Relaxed surfaces of Ge3Zr2HfSb2Te (P4/nmm)

Miller indices refer to the conventional cell with roughly a = 3.8 Å, c = 25.8 Å. A slab's termination, or an adsorbate's site, needn't be the most stable one. Unless it was free, the lattice is the bulk crystal's, which may come from another functional.

A (001) slab (6 Ge, 2 Hf, 4 Sb, 2 Te and 4 Zr atoms), relaxed in r2SCAN+rVV10:
18
Lattice="3.8264 0 0 0 3.8264 0 0 0 38.7639" pbc="T T F"
Te 2.87 2.87 7.368
Hf 0.957 0.957 8.642
Ge 2.87 0.957 10.761
Ge 0.957 2.87 10.761
Zr 2.87 2.87 12.895
Sb 0.957 0.957 14.11
Sb 2.87 2.87 16.024
Zr 0.957 0.957 17.224
Ge 2.87 0.957 19.382
Ge 0.957 2.87 19.382
Zr 2.87 2.87 21.54
Sb 0.957 0.957 22.74
Sb 2.87 2.87 24.654
Zr 0.957 0.957 25.869
Ge 2.87 0.957 28.003
Ge 0.957 2.87 28.003
Hf 2.87 2.87 30.122
Te 0.957 0.957 31.395

A (103) slab (18 Ge, 6 Hf, 12 Sb, 6 Te and 12 Zr atoms), relaxed in r2SCAN+rVV10:
54
Lattice="3.8264 0 0 0 28.2857 0 0 0 24.5901" pbc="T T F"
Te 2.87 9.948 7.277
Sb 2.87 0.613 7.595
Sb 2.87 19.317 7.643
Ge 2.87 6.054 7.868
Ge 2.87 15.119 7.963
Ge 2.87 24.732 7.99
Hf 0.957 8.177 8.698
Zr 2.87 3.42 8.791
Zr 0.957 17.248 8.845
Zr 0.957 26.825 8.807
Zr 2.87 22.118 8.879
Hf 2.87 12.574 8.965
Ge 0.957 5.404 9.517
Ge 0.957 14.546 9.635
Ge 0.957 24.089 9.627
Sb 0.957 1.446 9.894
Sb 0.957 20.143 9.946
Te 0.957 10.81 10.138
Te 2.87 8.219 10.939
Sb 2.87 17.539 11.05
Sb 2.87 27.084 11.007
Ge 2.87 4.46 11.389
Ge 2.87 13.735 11.541
Ge 2.87 23.247 11.477
Zr 2.87 1.71 12.231
Hf 0.957 6.398 12.234
Zr 2.87 20.456 12.274
Zr 0.957 25.245 12.316
Hf 2.87 11.018 12.356
Zr 0.957 15.705 12.359
Ge 0.957 3.681 13.049
Ge 0.957 22.455 13.113
Ge 0.957 12.956 13.201
Sb 0.957 28.163 13.54
Sb 0.957 18.618 13.583
Te 0.957 9.196 13.651
Te 2.87 6.605 14.452
Sb 2.87 25.558 14.644
Sb 2.87 15.97 14.696
Ge 2.87 2.87 14.955
Ge 2.87 21.612 14.963
Ge 2.87 12.011 15.073
Hf 0.957 4.842 15.625
Zr 2.87 0.168 15.745
Zr 0.957 23.583 15.711
Zr 0.957 13.996 15.799
Zr 2.87 18.876 15.783
Hf 2.87 9.238 15.892
Ge 0.957 2.297 16.627
Ge 0.957 20.97 16.6
Ge 0.957 11.362 16.722
Sb 0.957 26.385 16.948
Sb 0.957 16.803 16.995
Te 0.957 7.467 17.313

A (113) slab (24 Ge, 8 Hf, 16 Sb, 8 Te and 16 Zr atoms), relaxed in r2SCAN+rVV10:
72
Lattice="5.4114 0 0 2.7057 27.096 0 0 0 24.0494" pbc="T T F"
Te 2.706 10.764 7.484
Sb 5.411 19.809 7.586
Zr 2.706 0.795 7.709
Sb 5.411 1.836 7.66
Zr 2.706 18.81 7.689
Hf 5.411 9.769 7.823
Te 5.411 12.888 8.166
Ge 4.037 16.321 8.19
Ge 6.786 16.321 8.19
Ge 4.101 25.386 8.246
Ge 6.721 25.386 8.246
Ge 1.365 7.384 8.252
Ge 4.047 7.384 8.252
Sb 2.706 3.977 8.41
Sb 2.706 22.012 8.356
Hf 2.706 13.898 8.8
Zr 5.411 4.93 8.894
Zr 5.411 22.939 8.856
Zr 5.411 18.086 10.038
Zr 5.411 0.054 10.064
Hf 2.706 9.072 10.138
Sb 2.706 19.231 10.432
Sb 2.706 1.186 10.462
Te 5.411 10.144 10.517
Ge 4.041 15.607 10.669
Ge 6.782 15.607 10.669
Ge 4.067 24.666 10.727
Ge 6.756 24.666 10.727
Ge 1.342 6.642 10.758
Ge 4.069 6.642 10.758
Sb 5.411 2.996 11.044
Te 2.706 12.079 10.977
Sb 5.411 21.028 11.021
Hf 5.411 13.172 11.251
Zr 2.706 22.181 11.327
Zr 2.706 4.155 11.375
Zr 2.706 17.267 12.675
Zr 5.411 26.338 12.722
Hf 5.411 8.25 12.798
Sb 5.411 0.394 13.029
Sb 5.411 18.427 13.006
Te 2.706 9.344 13.072
Ge 4.069 14.78 13.292
Ge 6.754 14.78 13.292
Ge 4.05 23.852 13.322
Ge 6.772 23.852 13.322
Ge 1.37 5.815 13.381
Ge 4.041 5.815 13.381
Te 5.411 11.279 13.532
Sb 2.706 2.191 13.617
Sb 2.706 20.236 13.588
Hf 2.706 12.35 13.912
Zr 5.411 3.337 14.012
Zr 5.411 21.368 13.986
Hf 2.706 7.524 15.249
Zr 5.411 16.492 15.155
Zr 2.706 25.579 15.194
Sb 2.706 17.445 15.639
Sb 5.411 26.506 15.693
Ge 4.047 14.038 15.797
Ge 6.776 14.038 15.797
Ge 4.016 23.132 15.803
Ge 6.807 23.132 15.803
Ge 1.375 5.101 15.859
Ge 4.037 5.101 15.859
Te 5.411 8.535 15.884
Hf 5.411 11.653 16.226
Zr 2.706 20.627 16.341
Zr 2.706 2.613 16.36
Sb 5.411 19.587 16.389
Sb 5.411 1.614 16.463
Te 2.706 10.659 16.565

A (111) slab (24 Ge, 8 Hf, 16 Sb, 8 Te and 16 Zr atoms), relaxed in r2SCAN+rVV10:
72
Lattice="5.4114 0 0 2.7057 25.9929 0 0 0 25.3132" pbc="T T F"
Sb 2.706 3.038 7.499
Zr 5.411 2.172 7.825
Sb 5.411 5.407 7.837
Ge 4.064 16.913 7.803
Ge 6.758 16.913 7.803
Te 2.706 11.441 8.194
Zr 2.706 6.15 8.337
Te 5.411 13.632 8.414
Sb 2.706 19.571 8.506
Hf 5.411 10.5 8.709
Hf 2.706 14.7 8.825
Ge 4.019 25.762 8.752
Ge 6.803 25.762 8.752
Zr 5.411 18.959 9.189
Sb 5.411 22.213 9.456
Ge 1.351 8.273 9.571
Ge 4.06 8.273 9.571
Zr 2.706 23.494 9.756
Zr 2.706 1.806 10.266
Ge 4.047 16.706 10.365
Ge 6.776 16.706 10.365
Sb 5.411 2.921 10.493
Sb 2.706 4.833 10.816
Zr 5.411 5.984 10.831
Hf 2.706 10.285 11.138
Te 5.411 11.412 11.275
Te 2.706 13.386 11.347
Ge 4.042 25.458 11.314
Ge 6.78 25.458 11.314
Hf 5.411 14.498 11.428
Zr 2.706 18.819 11.707
Sb 5.411 20.081 11.8
Sb 2.706 21.921 12.16
Ge 1.35 8.047 12.267
Ge 4.061 8.047 12.267
Zr 5.411 23.136 12.311
Zr 5.411 1.448 13.003
Ge 4.061 16.538 13.046
Ge 6.762 16.538 13.046
Sb 2.706 2.664 13.153
Sb 5.411 4.503 13.514
Zr 2.706 5.765 13.606
Hf 5.411 10.087 13.885
Te 2.706 11.199 13.966
Te 5.411 13.172 14.038
Ge 4.075 25.12 13.999
Ge 6.748 25.12 13.999
Hf 2.706 14.3 14.175
Zr 5.411 18.601 14.482
Sb 2.706 19.752 14.497
Sb 5.411 21.663 14.82
Ge 1.365 7.878 14.948
Ge 4.047 7.878 14.948
Zr 2.706 22.779 15.048
Zr 2.706 1.091 15.557
Ge 4.06 16.311 15.742
Ge 6.762 16.311 15.742
Sb 5.411 2.372 15.857
Zr 5.411 5.625 16.125
Hf 2.706 9.885 16.489
Hf 5.411 14.084 16.604
Ge 4.098 24.815 16.561
Ge 6.725 24.815 16.561
Sb 2.706 5.013 16.807
Te 5.411 10.953 16.899
Zr 2.706 18.435 16.976
Te 2.706 13.143 17.119
Ge 1.347 7.671 17.51
Ge 4.064 7.671 17.51
Sb 5.411 19.178 17.476
Zr 5.411 22.413 17.488
Sb 2.706 21.547 17.814

A (112) slab (24 Ge, 8 Hf, 16 Sb, 8 Te and 16 Zr atoms), relaxed in r2SCAN+rVV10:
72
Lattice="5.4114 0 0 0 26.412 0 0 0 25.603" pbc="T T F"
Sb 2.717 19.278 7.429
Zr 0.011 18.699 7.886
Ge 2.714 25.189 8.038
Sb 5.399 21.785 8.076
Te 0.001 10.693 8.243
Ge 1.358 16.22 8.503
Ge 4.064 16.221 8.505
Zr 2.693 22.522 8.632
Sb 2.698 1.381 8.664
Hf 2.706 9.733 8.671
Te 2.708 12.851 8.774
Zr 5.403 0.478 9.219
Ge 1.372 7.385 9.306
Ge 4.039 7.385 9.308
Hf 0.003 13.876 9.325
Sb 0 3.831 9.729
Zr 2.705 5.045 10.148
Ge 1.286 24.544 10.177
Ge 4.118 24.541 10.181
Zr 2.708 18.108 10.277
Sb 0.001 19.198 10.596
Hf 0 9.217 11.033
Ge 1.334 15.72 11.057
Ge 4.082 15.72 11.058
Sb 2.704 21.067 11.083
Zr 5.41 22.217 11.147
Te 2.706 10.305 11.33
Zr 2.703 0.153 11.683
Te 0.001 12.255 11.65
Sb 5.409 1.436 11.839
Hf 2.707 13.353 11.833
Ge 1.371 6.861 11.874
Ge 4.04 6.862 11.875
Sb 2.704 3.247 12.394
Zr 5.41 4.461 12.668
Ge 1.377 24.194 12.8
Ge 4.034 24.195 12.803
Zr 0.001 17.516 12.935
Sb 2.707 18.73 13.209
Ge 1.372 15.115 13.728
Ge 4.041 15.116 13.729
Hf 2.704 8.624 13.77
Sb 0.002 20.541 13.764
Zr 2.708 21.824 13.92
Te 5.41 9.722 13.953
Te 2.705 11.672 14.273
Sb 2.707 0.91 14.52
Ge 1.329 6.258 14.545
Ge 4.077 6.258 14.546
Zr 0.002 26.172 14.456
Hf 0 12.76 14.57
Sb 5.41 2.779 15.007
Zr 2.704 3.869 15.326
Ge 1.294 23.848 15.422
Ge 4.125 23.845 15.426
Zr 2.706 16.933 15.455
Sb 0 18.146 15.874
Hf 5.408 8.102 16.278
Ge 1.373 14.592 16.295
Ge 4.039 14.592 16.296
Zr 0.008 21.499 16.384
Te 2.703 9.126 16.829
Hf 2.705 12.244 16.932
Sb 2.714 20.596 16.939
Zr 2.718 25.868 16.971
Ge 1.347 5.756 17.098
Ge 4.054 5.757 17.1
Te 5.41 11.284 17.36
Sb 0.013 0.192 17.527
Ge 2.697 23.2 17.565
Zr 5.401 3.278 17.717
Sb 2.694 2.699 18.174

A (113) slab (24 Ge, 8 Hf, 16 Sb, 8 Te and 16 Zr atoms), relaxed in r2SCAN+rVV10:
72
Lattice="5.4114 0 0 2.7057 27.096 0 0 0 25.3257" pbc="T T F"
Sb 2.705 4.586 7.526
Te 5.412 13.483 7.531
Sb 2.706 22.199 7.55
Ge 1.368 7.367 7.772
Ge 4.042 7.365 7.775
Ge 2.706 24.847 7.941
Zr 5.411 5.034 8.333
Hf 2.706 14.092 8.396
Zr 5.412 23.07 8.364
Zr 5.412 0.018 9.607
Sb 2.706 1.061 9.576
Hf 2.705 8.976 9.586
Te 5.411 10.061 9.551
Zr 5.412 18.076 9.624
Sb 2.706 19.09 9.561
Ge 4.034 15.707 10.066
Ge 6.789 15.706 10.068
Te 2.706 12.034 10.208
Ge 4.116 24.699 10.196
Ge 6.708 24.7 10.196
Sb 5.41 2.994 10.332
Ge 1.338 6.616 10.255
Ge 4.072 6.616 10.257
Sb 5.411 21.028 10.287
Hf 5.411 13.204 10.624
Zr 2.705 4.162 10.673
Zr 2.706 22.22 10.665
Hf 5.411 8.283 12.092
Zr 2.706 17.307 12.079
Zr 5.412 26.369 12.071
Sb 5.412 0.33 12.478
Te 2.706 9.327 12.462
Sb 5.412 18.359 12.454
Ge 4.085 14.827 12.553
Ge 6.738 14.827 12.554
Ge 4.032 23.854 12.663
Ge 6.791 23.854 12.663
Ge 1.379 5.785 12.772
Ge 4.032 5.785 12.772
Sb 2.705 20.281 12.847
Sb 2.705 2.253 12.871
Te 5.411 11.284 12.863
Zr 5.411 3.305 13.247
Hf 2.706 12.328 13.234
Zr 5.411 21.339 13.255
Hf 2.706 7.408 14.702
Zr 5.412 16.45 14.653
Zr 2.706 25.488 14.661
Sb 2.707 17.618 14.994
Sb 5.411 26.68 15.039
Te 5.411 8.578 15.117
Ge 4.045 13.996 15.069
Ge 6.779 13.995 15.071
Ge 4.115 23.008 15.129
Ge 6.707 23.008 15.129
Ge 1.328 4.905 15.258
Ge 4.083 4.905 15.26
Zr 2.705 2.536 15.702
Hf 5.412 11.636 15.739
Sb 5.411 19.551 15.75
Zr 2.705 20.593 15.718
Sb 5.411 1.522 15.764
Te 2.706 10.551 15.775
Hf 5.411 6.52 16.93
Zr 2.706 15.578 16.993
Zr 5.411 24.638 16.961
Ge 2.705 22.861 17.384
Ge 1.337 13.245 17.554
Ge 4.075 13.247 17.551
Te 2.705 7.129 17.795
Sb 5.412 16.026 17.8
Sb 2.705 25.509 17.776

A (112) slab (24 Ge, 8 Hf, 16 Sb, 8 Te and 16 Zr atoms), relaxed in r2SCAN+rVV10:
72
Lattice="5.4114 0 0 0 26.412 0 0 0 25.1654" pbc="T T F"
Te 0 13.812 7.113
Sb 0 2.377 7.803
Hf 2.706 14.535 7.901
Zr 2.706 1.323 8.016
Ge 1.371 7.709 8.119
Ge 4.04 7.709 8.119
Sb 2.706 4.82 8.26
Sb 2.706 19.73 8.536
Zr 0 18.734 8.639
Ge 1.402 25.289 8.731
Ge 4.01 25.289 8.731
Zr 0 5.421 8.852
Sb 0 21.933 9.114
Ge 1.356 16.374 9.317
Ge 4.055 16.374 9.317
Te 0 10.622 9.518
Zr 2.706 22.919 9.515
Hf 2.706 9.544 9.702
Te 2.706 12.699 9.944
Hf 0 13.929 10.203
Zr 0 0.771 10.365
Sb 2.706 1.91 10.728
Ge 1.35 7.273 10.651
Ge 4.061 7.273 10.651
Zr 2.706 18.185 11.137
Sb 0 3.742 11.185
Ge 1.362 24.768 11.26
Ge 4.05 24.768 11.26
Zr 2.706 4.913 11.383
Sb 0 19.342 11.365
Sb 2.706 21.196 11.82
Ge 1.342 15.778 11.901
Ge 4.069 15.778 11.901
Zr 0 22.354 12.054
Hf 0 9.165 12.25
Te 2.706 10.258 12.512
Te 0 12.273 12.653
Hf 2.706 13.367 12.915
Zr 2.706 0.178 13.111
Sb 0 1.335 13.346
Ge 1.363 6.753 13.264
Ge 4.048 6.753 13.264
Sb 2.706 3.19 13.8
Zr 0 17.619 13.783
Ge 1.344 24.176 13.905
Ge 4.067 24.176 13.905
Zr 0 4.346 14.028
Sb 2.706 18.79 13.98
Sb 0 20.621 14.437
Ge 1.356 15.259 14.514
Ge 4.056 15.259 14.514
Zr 2.706 21.76 14.8
Hf 2.706 8.603 14.963
Te 0 9.833 15.221
Hf 0 12.988 15.463
Te 2.706 11.909 15.647
Zr 0 26.025 15.651
Ge 1.35 6.158 15.849
Ge 4.062 6.158 15.849
Sb 2.706 0.599 16.052
Zr 2.706 17.111 16.313
Ge 1.304 23.654 16.434
Ge 4.107 23.654 16.434
Zr 2.706 3.798 16.526
Sb 0 2.801 16.63
Sb 0 17.711 16.906
Ge 1.334 14.823 17.047
Ge 4.077 14.823 17.047
Zr 0 21.209 17.15
Hf 0 7.997 17.264
Sb 2.706 20.155 17.362
Te 2.706 8.72 18.053

A (110) slab (24 Ge, 8 Hf, 16 Sb, 8 Te and 16 Zr atoms), relaxed in r2SCAN+rVV10:
72
Lattice="5.4114 0 0 0 25.8517 0 0 0 25.8227" pbc="T T F"
Ge 1.353 0 7.873
Ge 1.856 8.428 7.873
Ge 0.85 17.424 7.873
Sb 2.853 5.713 8.49
Te 0.006 11.781 8.532
Te 2.699 14.07 8.532
Sb 5.265 20.139 8.49
Sb 5.389 3.07 8.616
Sb 2.728 22.782 8.616
Zr 2.689 2.153 8.98
Zr 0.144 6.487 8.964
Hf 2.734 10.789 9.012
Hf 5.383 15.063 9.012
Zr 2.561 19.365 8.964
Zr 0.017 23.699 8.98
Ge 4.059 0 10.155
Ge 4.116 8.662 10.177
Ge 4.001 17.19 10.177
Ge 1.335 8.684 10.33
Ge 1.37 17.168 10.33
Ge 1.353 0 10.373
Zr 2.768 6.498 11.532
Hf 0.015 10.806 11.536
Hf 2.691 15.046 11.536
Zr 5.349 19.354 11.532
Zr 0.013 2.209 11.555
Sb 2.708 3.375 11.57
Sb 0.078 5.321 11.574
Te 2.716 11.93 11.562
Te 5.401 13.922 11.562
Sb 2.628 20.531 11.574
Sb 5.409 22.477 11.57
Zr 2.693 23.643 11.555
Ge 4.059 0 12.798
Ge 4.114 8.648 12.823
Ge 4.003 17.203 12.823
Ge 1.353 0 13.025
Ge 1.408 8.648 13
Ge 1.298 17.203 13
Sb 2.784 5.321 14.249
Sb 5.333 20.531 14.249
Zr 2.718 2.209 14.268
Sb 0.003 3.375 14.252
Zr 0.062 6.498 14.291
Hf 2.721 10.806 14.287
Te 0.011 11.93 14.261
Te 2.695 13.922 14.261
Hf 5.396 15.046 14.287
Zr 2.643 19.354 14.291
Sb 2.703 22.477 14.252
Zr 5.399 23.643 14.268
Ge 4.059 0 15.45
Ge 4.041 8.684 15.493
Ge 4.076 17.168 15.493
Ge 1.411 8.662 15.646
Ge 1.295 17.19 15.646
Ge 1.353 0 15.668
Zr 5.394 2.153 16.843
Hf 0.028 10.789 16.811
Hf 2.677 15.063 16.811
Zr 2.723 23.699 16.843
Zr 2.85 6.487 16.859
Zr 5.267 19.365 16.859
Sb 2.683 3.07 17.207
Sb 0.023 22.782 17.207
Sb 0.147 5.713 17.332
Te 2.712 11.781 17.291
Te 5.405 14.07 17.291
Sb 2.559 20.139 17.332
Ge 4.059 0 17.95
Ge 4.561 8.428 17.949
Ge 3.556 17.424 17.949

A (110) slab (24 Ge, 8 Hf, 16 Sb, 8 Te and 16 Zr atoms), relaxed in r2SCAN+rVV10 with the first 36 atoms held:
72
Lattice="5.4114 0 0 0 25.8517 0 0 0 24.4699" pbc="T T F"
Ge 1.353 0 10.206
Ge 4.059 0 10.206
Ge 1.353 8.624 10.206
Ge 4.059 8.624 10.206
Ge 1.353 17.228 10.206
Ge 4.059 17.228 10.206
Zr 0 2.165 11.559
Sb 2.706 3.346 11.559
Sb 0 5.285 11.559
Zr 2.706 6.487 11.559
Hf 0 10.755 11.559
Te 2.706 11.882 11.559
Te 0 13.97 11.559
Hf 2.706 15.097 11.559
Zr 0 19.365 11.559
Sb 2.706 20.567 11.559
Sb 0 22.505 11.559
Zr 2.706 23.686 11.559
Ge 1.353 0 12.911
Ge 4.059 0 12.911
Ge 1.353 8.624 12.911
Ge 4.059 8.624 12.911
Ge 1.353 17.228 12.911
Ge 4.059 17.228 12.911
Zr 2.706 2.165 14.264
Sb 0 3.346 14.264
Sb 2.706 5.285 14.264
Zr 0 6.487 14.264
Hf 2.706 10.755 14.264
Te 0 11.882 14.264
Te 2.706 13.97 14.264
Hf 0 15.097 14.264
Zr 2.706 19.365 14.264
Sb 0 20.567 14.264
Sb 2.706 22.505 14.264
Zr 0 23.686 14.264
Ge 1.353 0 7.684
Ge 4.059 0 7.684
Ge 1.349 8.611 7.654
Ge 4.063 8.611 7.654
Ge 1.357 17.241 7.654
Ge 4.054 17.241 7.654
Sb 2.706 5.863 8.336
Sb 0 19.989 8.336
Te 0 11.857 8.599
Te 2.706 13.995 8.599
Sb 0 3.185 8.718
Sb 2.706 22.667 8.718
Zr 2.706 2.126 8.911
Zr 0 6.471 8.941
Hf 2.706 10.754 8.922
Hf 0 15.098 8.922
Zr 2.706 19.38 8.941
Zr 0 23.726 8.911
Ge 1.353 0 15.584
Ge 4.059 0 15.584
Ge 1.357 8.644 15.688
Ge 4.054 8.644 15.688
Ge 1.349 17.208 15.688
Ge 4.063 17.208 15.688
Hf 0 10.805 16.736
Hf 2.706 15.046 16.736
Zr 0 2.211 16.805
Zr 2.706 6.433 16.817
Zr 0 19.419 16.817
Zr 2.706 23.641 16.805
Sb 2.706 3.195 17.113
Sb 0 5.449 17.12
Sb 2.706 20.403 17.12
Sb 0 22.657 17.113
Te 2.706 11.743 17.281
Te 0 14.109 17.281

A (102) slab (18 Ge, 6 Hf, 12 Sb, 6 Te and 12 Zr atoms), relaxed in r2SCAN+rVV10:
54
Lattice="3.8264 0 0 0 26.9606 0 0 0 27.1729" pbc="T T F"
Sb 2.87 18.994 7.642
Te 2.87 9.755 8.451
Ge 2.87 14.928 8.529
Zr 2.87 21.836 8.583
Zr 0.957 17.122 9.135
Ge 0.957 23.837 9.07
Ge 2.87 5.967 9.501
Hf 2.87 12.533 9.826
Sb 2.87 0.524 9.896
Sb 0.957 20.102 9.89
Hf 0.957 8.169 10.077
Ge 0.957 14.567 10.265
Zr 2.87 3.467 10.734
Ge 2.87 23.42 10.8
Ge 0.957 5.522 11.218
Te 0.957 10.944 11.204
Sb 2.87 17.703 11.292
Zr 0.957 25.558 11.333
Sb 0.957 1.633 12.062
Zr 2.87 20.758 12.145
Ge 2.87 14.012 12.244
Te 2.87 8.484 12.297
Ge 0.957 22.867 12.697
Zr 0.957 16.06 12.819
Ge 2.87 4.824 13.185
Hf 2.87 11.426 13.377
Sb 2.87 26.137 13.521
Sb 0.957 19.095 13.651
Hf 0.957 6.846 13.796
Ge 0.957 13.447 13.988
Zr 2.87 2.211 14.354
Ge 2.87 22.365 14.476
Ge 0.957 4.259 14.929
Te 0.957 9.788 14.876
Zr 0.957 24.475 15.028
Sb 2.87 16.638 15.111
Zr 2.87 19.674 15.84
Sb 0.957 0.568 15.881
Te 2.87 7.327 15.969
Ge 2.87 12.75 15.955
Zr 0.957 14.805 16.439
Ge 0.957 21.813 16.373
Ge 2.87 3.704 16.908
Hf 2.87 10.102 17.096
Hf 0.957 5.739 17.347
Sb 0.957 17.747 17.277
Sb 2.87 25.13 17.283
Ge 0.957 12.304 17.672
Zr 2.87 1.15 18.038
Ge 2.87 21.395 18.103
Ge 0.957 3.343 18.644
Zr 0.957 23.397 18.59
Te 0.957 8.517 18.722
Sb 0.957 26.238 19.531
